Relaxed surfaces of Ti4SiC3 (R-3m)

Miller indices refer to the conventional cell with roughly a = 3.1 Å, c = 67.9 Å. A slab's termination, or an adsorbate's site, needn't be the most stable one. Unless it was free, the lattice is the bulk crystal's, which may come from another functional.

A (01-18) slab (30 C, 10 Si and 40 Ti atoms), relaxed in r2SCAN:
80
Lattice="3.0652 0 0 0 23.7549 0 0 0 30.1198" pbc="T T F"
Si 0 7.615 7.657
Ti 1.533 5.463 7.771
C 0 4.158 8.111
Ti 1.533 2.678 8.726
Ti 1.533 9.331 8.947
C 0 1.275 9.065
Ti 1.533 23.61 9.657
C 0 10.314 9.948
Si 1.533 6.926 9.956
C 0 22.156 9.992
Ti 0 4.746 10.205
Ti 1.533 20.764 10.559
C 1.533 3.411 10.691
C 0 19.27 10.899
Ti 0 1.926 11.185
Ti 1.533 11.122 11.155
Ti 0 8.638 11.383
Ti 1.533 17.916 11.444
C 1.533 0.513 11.632
C 0 16.348 11.784
Ti 0 22.832 12.119
Ti 1.533 15.08 12.274
Si 0 6.186 12.44
C 1.533 9.54 12.533
Si 0 12.845 12.497
C 1.533 21.376 12.54
Ti 1.533 3.988 12.709
Ti 0 19.956 13.02
C 0 2.678 13.24
C 1.533 18.473 13.433
Ti 1.533 1.159 13.695
Ti 0 10.382 13.715
Ti 1.533 7.89 13.868
Ti 0 17.068 13.916
C 0 23.506 14.161
C 1.533 15.517 14.321
Ti 1.533 22.039 14.611
Ti 0 14.206 14.843
Si 1.533 5.421 14.912
C 0 8.713 15.06
C 0 20.591 15.06
Si 1.533 12.006 15.208
Ti 0 3.22 15.277
Ti 1.533 19.142 15.509
C 1.533 1.91 15.799
C 0 17.676 15.959
Ti 0 0.359 16.204
Ti 1.533 9.537 16.252
Ti 0 7.044 16.405
Ti 1.533 16.268 16.424
C 1.533 22.708 16.686
C 0 14.749 16.88
Ti 0 21.225 17.099
Ti 1.533 13.439 17.411
Si 0 4.582 17.623
C 1.533 7.887 17.587
C 1.533 19.805 17.58
Si 0 11.241 17.68
Ti 1.533 2.347 17.846
Ti 0 18.349 18.001
C 0 1.078 18.335
C 1.533 16.914 18.488
Ti 0 8.789 18.737
Ti 1.533 23.266 18.676
Ti 0 15.501 18.935
Ti 1.533 6.304 18.964
C 0 21.912 19.221
C 1.533 14.016 19.428
Ti 1.533 20.417 19.56
Ti 0 12.681 19.914
C 0 19.025 20.128
C 0 7.113 20.171
Si 1.533 10.5 20.164
Ti 1.533 17.571 20.463
C 0 16.152 21.055
Ti 1.533 8.096 21.173
Ti 1.533 14.749 21.394
C 0 13.269 22.008
Ti 1.533 11.964 22.348
Si 0 9.812 22.463

A (0 1 -1 11) slab (30 C, 10 Si and 40 Ti atoms), relaxed in r2SCAN with the first 34 atoms held:
80
Lattice="3.0652 0 0 1.5326 24.6763 0 0 0 28.6157" pbc="T T F"
Ti 1.533 20.056 11.785
C 3.065 18.539 12.097
Ti 1.533 3.187 12.247
Si 3.065 5.387 12.229
Ti 1.533 17.101 12.442
C 3.065 1.827 12.627
C 1.533 8.674 12.677
C 3.065 15.52 12.727
Ti 1.533 0.246 12.911
Si 3.065 11.961 13.125
Ti 1.533 14.16 13.106
C 1.533 23.484 13.257
Ti 3.065 21.968 13.568
Ti 1.533 6.908 13.845
Ti 3.065 9.392 13.948
C 1.533 20.488 13.896
Ti 3.065 19.009 14.224
C 1.533 17.492 14.536
Ti 3.065 2.14 14.687
Si 1.533 4.339 14.668
Ti 3.065 16.054 14.882
C 1.533 0.78 15.066
C 3.065 7.626 15.116
C 1.533 14.473 15.166
Ti 1.533 23.875 15.35
Ti 3.065 13.113 15.545
Si 1.533 10.913 15.564
C 3.065 22.437 15.696
Ti 1.533 20.921 16.008
Ti 3.065 5.861 16.284
C 3.065 19.441 16.336
Ti 1.533 8.345 16.387
Ti 1.533 17.962 16.663
C 3.065 16.445 16.975
Ti 1.533 5.127 7.492
Si 3.065 7.273 7.581
C 3.065 3.795 7.699
Ti 1.533 2.256 8.154
C 3.065 0.823 8.343
Ti 3.065 24.021 8.788
C 1.533 22.533 8.982
Ti 1.533 8.823 9.056
Ti 3.065 21.087 9.416
C 1.533 19.558 9.628
Ti 3.065 4.168 9.84
Si 1.533 6.346 9.839
Ti 3.065 18.156 10.056
C 1.533 2.791 10.184
C 3.065 9.655 10.168
C 1.533 16.555 10.262
Ti 3.065 1.266 10.515
Ti 3.065 15.256 10.669
Si 1.533 12.926 10.792
C 3.065 24.483 10.813
Ti 1.533 23.004 11.16
Ti 3.065 7.893 11.44
Ti 1.533 10.395 11.42
C 3.065 21.512 11.444
Ti 1.533 1.024 17.154
Si 3.065 3.276 17.189
Ti 1.533 14.997 17.279
C 1.533 6.574 17.538
C 1.533 24.394 17.536
C 3.065 13.462 17.619
Ti 3.065 22.799 17.736
Si 3.065 9.865 18.013
Ti 1.533 12.08 17.961
C 1.533 21.396 18.163
Ti 3.065 19.866 18.373
Ti 1.533 4.849 18.735
Ti 3.065 7.341 18.785
C 1.533 18.413 18.807
Ti 3.065 16.916 19.005
C 1.533 15.435 19.456
Ti 3.065 14.001 19.641
C 3.065 5.53 20.061
C 1.533 12.443 20.104
Ti 3.065 11.12 20.336
Si 1.533 8.932 20.4
Ti 1.533 6.426 21.028

A (0 1 -1 17) slab (30 C, 10 Si and 40 Ti atoms), relaxed in r2SCAN with the first 30 atoms held:
80
Lattice="3.0652 0 0 1.5326 27.2113 0 0 0 24.9543" pbc="T T F"
Ti 3.065 17.076 10.494
C 1.533 18.683 10.498
Si 1.533 2.819 10.592
Ti 3.065 14.052 10.611
C 1.533 15.6 10.576
Ti 3.065 11.023 10.725
C 1.533 12.537 10.668
Si 1.533 22.256 10.744
C 1.533 6.392 10.839
Ti 3.065 7.998 10.843
C 1.533 9.475 10.76
Ti 1.533 0.144 10.941
Ti 3.065 4.986 10.968
C 3.065 25.409 11.774
Ti 1.533 18.621 12.58
Ti 3.065 23.463 12.607
Ti 1.533 15.609 12.706
C 3.065 17.215 12.71
Si 3.065 1.351 12.804
Ti 1.533 12.584 12.823
C 3.065 14.132 12.788
Ti 1.533 9.555 12.937
C 3.065 11.07 12.88
C 3.065 8.007 12.972
Si 3.065 20.788 12.956
C 3.065 4.924 13.051
Ti 1.533 6.531 13.055
Ti 1.533 3.519 13.18
Ti 1.533 25.888 13.153
C 1.533 23.942 13.986
C 1.533 0.802 7.454
C 3.065 20.082 8.207
Ti 1.533 21.428 8.227
Ti 3.065 26.299 8.246
C 3.065 17.035 8.315
Ti 3.065 1.523 8.444
C 3.065 13.985 8.418
Ti 1.533 18.488 8.391
Si 3.065 4.151 8.51
C 3.065 10.929 8.52
Ti 1.533 15.493 8.489
C 3.065 7.852 8.602
Ti 1.533 12.477 8.588
Ti 1.533 9.471 8.686
Si 3.065 23.536 8.698
Ti 1.533 6.5 8.767
C 1.533 26.836 9.55
Ti 3.065 20.084 10.385
Ti 1.533 24.898 10.423
Ti 3.065 17.117 14.771
Ti 1.533 21.988 14.846
Ti 3.065 14.135 14.914
C 1.533 15.728 14.933
Ti 3.065 11.118 15.02
C 1.533 12.659 15.015
Si 3.065 27.074 15.049
Ti 3.065 8.092 15.123
C 1.533 9.616 15.105
Ti 3.065 5.068 15.227
C 1.533 6.566 15.198
C 1.533 3.493 15.286
Si 1.533 19.28 15.319
Ti 3.065 24.437 15.34
Ti 3.065 2.069 15.378
C 3.065 22.515 16.234
Ti 1.533 15.635 17.001
Ti 1.533 12.664 17.082
Ti 3.065 20.628 17.095
Si 1.533 25.739 17.137
Ti 1.533 9.662 17.176
C 3.065 11.212 17.246
C 3.065 14.292 17.169
Ti 1.533 6.651 17.269
C 3.065 8.16 17.341
Si 3.065 18.029 17.275
Ti 1.533 3.66 17.373
C 3.065 5.109 17.444
Ti 1.533 0.696 17.538
Ti 1.533 23.034 17.519
C 3.065 2.044 17.552

A (01-15) slab (24 C, 8 Si and 32 Ti atoms), relaxed in r2SCAN with the first 38 atoms held:
64
Lattice="3.0652 0 0 1.5326 23.1032 0 0 0 29.3372" pbc="T T F"
Ti 3.065 20.71 11.635
Ti 3.065 2.601 11.708
Si 3.065 13.588 12.048
C 1.533 1.269 12.349
C 1.533 10.281 12.305
C 1.533 19.293 12.26
Si 3.065 6.973 12.561
Ti 3.065 17.961 12.901
Ti 1.533 4.827 13.044
Ti 1.533 22.955 12.974
Ti 3.065 11.251 13.395
C 1.533 16.475 13.513
C 3.065 21.578 13.607
C 3.065 3.578 13.701
Ti 1.533 8.802 13.819
Ti 3.065 15.226 14.171
Ti 1.533 20.201 14.24
Ti 1.533 2.093 14.313
Si 1.533 13.08 14.654
C 3.065 9.772 14.91
C 3.065 18.785 14.865
C 3.065 0.76 14.955
Si 1.533 6.465 15.166
Ti 1.533 17.452 15.507
Ti 3.065 4.319 15.649
Ti 3.065 22.447 15.58
Ti 1.533 10.743 16.001
C 3.065 15.966 16.118
C 1.533 21.07 16.213
C 1.533 3.07 16.307
Ti 3.065 8.294 16.425
Ti 1.533 14.718 16.776
Ti 3.065 19.693 16.846
Ti 3.065 1.584 16.919
Si 3.065 12.572 17.259
C 1.533 9.264 17.515
C 1.533 18.276 17.471
C 1.533 0.252 17.56
Si 3.065 7.901 7.682
Ti 1.533 5.759 7.987
C 3.065 4.485 8.44
Ti 1.533 9.767 8.771
Ti 1.533 3.083 9.205
C 3.065 1.712 9.7
C 3.065 10.846 9.663
Si 1.533 7.457 9.995
Ti 1.533 0.37 10.452
Ti 3.065 5.303 10.456
Ti 1.533 11.744 10.813
C 1.533 22.04 10.94
C 1.533 4.035 11.089
Ti 3.065 9.306 11.25
Ti 3.065 16.919 18.072
Ti 1.533 21.916 18.106
Ti 3.065 10.289 18.496
C 1.533 15.493 18.715
C 3.065 20.585 18.846
Ti 3.065 14.194 19.336
Ti 1.533 19.17 19.354
Si 1.533 12 19.881
C 3.065 17.801 20.11
Ti 1.533 16.451 20.569
C 3.065 14.989 21.393
Ti 1.533 13.79 21.756

A (0 1 -1 17) slab (60 C, 20 Si and 80 Ti atoms), relaxed in r2SCAN:
160
Lattice="6.1304 0 0 1.5326 27.2113 0 0 0 25.7603" pbc="T T F"
C 4.644 0.886 7.475
Ti 1.537 21.428 8.248
C 3.067 20.087 8.255
C 6.128 20.088 8.252
Ti 4.592 21.442 8.26
Ti 6.167 26.343 8.257
Ti 3.084 26.376 8.259
Si 5.207 4.12 8.435
C 6.128 17.049 8.393
C 3.062 17.05 8.397
Si 1.525 3.945 8.463
C 3.03 7.924 8.526
C 6.105 7.929 8.532
C 3.055 10.995 8.523
C 6.12 10.994 8.523
C 3.061 14.026 8.475
C 6.126 14.027 8.476
Ti 1.53 18.484 8.454
Ti 4.596 18.488 8.453
Si 3.039 23.677 8.55
Ti 3.155 1.604 8.604
Ti 6.11 1.627 8.625
Ti 1.528 12.538 8.622
Ti 4.592 12.539 8.622
Ti 1.53 15.522 8.571
Ti 4.597 15.523 8.571
Ti 1.501 6.606 8.678
Ti 4.587 6.629 8.678
Ti 1.522 9.556 8.656
Ti 4.585 9.562 8.656
Si 6.154 23.504 8.78
C 1.564 26.881 9.537
C 4.611 26.874 9.516
Ti 3.062 20.079 10.43
Ti 6.13 20.08 10.42
Ti 1.546 24.921 10.426
Ti 4.6 24.917 10.41
Si 4.529 2.799 10.505
C 4.597 18.662 10.548
Si 1.772 2.732 10.584
C 1.531 15.596 10.646
C 4.596 15.597 10.645
Ti 3.064 17.086 10.621
Ti 6.128 17.089 10.621
C 1.529 18.66 10.553
C 1.523 6.428 10.738
C 4.593 6.423 10.742
C 1.526 9.508 10.72
C 4.591 9.507 10.72
Ti 3.06 11.051 10.748
Ti 6.126 11.052 10.749
C 1.529 12.555 10.692
C 4.595 12.555 10.693
Ti 3.063 14.08 10.707
Ti 6.129 14.08 10.706
Si 1.555 22.288 10.714
Si 4.58 22.287 10.722
Ti 3.058 4.993 10.846
Ti 6.14 4.974 10.847
Ti 3.057 8.012 10.793
Ti 6.122 8.015 10.801
Ti 1.553 0.15 10.93
Ti 4.618 0.133 10.949
C 3.073 25.417 11.785
C 6.136 25.411 11.782
Ti 3.065 23.456 12.603
Ti 6.127 23.464 12.597
Ti 1.529 18.641 12.67
Ti 4.591 18.646 12.663
Si 3.086 1.329 12.799
Si 6.127 1.298 12.844
C 3.067 14.131 12.845
C 6.132 14.132 12.844
Ti 1.534 15.634 12.81
Ti 4.599 15.633 12.806
C 3.062 17.217 12.809
C 6.125 17.234 12.811
C 6.135 4.906 12.95
C 3.063 8.008 12.915
C 6.129 8.008 12.916
Ti 1.533 9.547 12.9
Ti 4.596 9.546 12.9
C 3.065 11.07 12.88
C 6.13 11.07 12.88
Ti 1.534 12.594 12.86
Ti 4.597 12.593 12.86
Si 6.133 20.841 12.917
C 3.069 4.923 12.951
Ti 1.531 6.507 12.954
Ti 4.597 6.506 12.951
Si 3.045 20.811 12.962
Ti 1.539 3.493 13.097
Ti 4.601 3.499 13.09
Ti 1.536 25.887 13.163
Ti 4.598 25.895 13.157
C 1.527 23.94 13.978
C 4.59 23.934 13.976
Ti 1.513 22.006 14.811
Ti 4.577 21.99 14.83
Ti 3.072 17.146 14.914
Ti 6.12 17.165 14.913
Ti 3.07 11.089 15.012
Ti 6.135 11.087 15.012
C 1.54 12.632 15.041
C 4.605 12.632 15.04
Ti 3.073 14.127 14.967
Ti 6.138 14.125 14.959
C 1.537 15.716 15.018
C 4.608 15.711 15.022
Si 3.083 27.064 15.039
Si 6.108 27.063 15.046
Ti 3.066 5.054 15.139
Ti 6.132 5.051 15.139
C 1.534 6.543 15.115
C 4.6 6.544 15.114
Ti 3.067 8.06 15.054
Ti 6.132 8.06 15.054
C 1.535 9.585 15.068
C 4.601 9.585 15.068
C 1.534 3.478 15.212
C 4.601 3.48 15.207
Si 4.358 19.408 15.176
Ti 3.069 2.061 15.33
Ti 6.131 2.06 15.34
Si 1.602 19.34 15.256
Ti 6.117 24.43 15.334
Ti 3.063 24.434 15.35
C 3.052 22.477 16.244
C 6.099 22.47 16.223
Si 1.509 25.847 16.98
Ti 1.538 9.601 17.138
Ti 4.602 9.602 17.138
Ti 1.545 12.578 17.104
Ti 4.608 12.584 17.104
Ti 1.543 15.511 17.082
Ti 4.63 15.534 17.082
Ti 6.15 20.513 17.136
Ti 1.534 6.616 17.19
Ti 4.6 6.618 17.189
C 3.075 11.144 17.237
C 6.14 11.146 17.237
C 3.1 14.215 17.234
C 6.156 14.21 17.228
Ti 2.975 20.536 17.156
Si 4.624 25.674 17.21
Ti 1.535 3.652 17.307
Ti 4.6 3.656 17.306
C 3.07 8.113 17.285
C 6.135 8.112 17.284
Si 7.054 18.02 17.325
Si 4.605 18.195 17.297
C 3.068 5.089 17.363
C 6.132 5.091 17.368
Ti 1.539 0.698 17.501
Ti 4.593 0.712 17.513
C 3.064 2.052 17.505
C 6.132 2.052 17.509
Ti 1.496 23.008 17.503
Ti 4.579 22.975 17.501
C 1.487 21.253 18.285
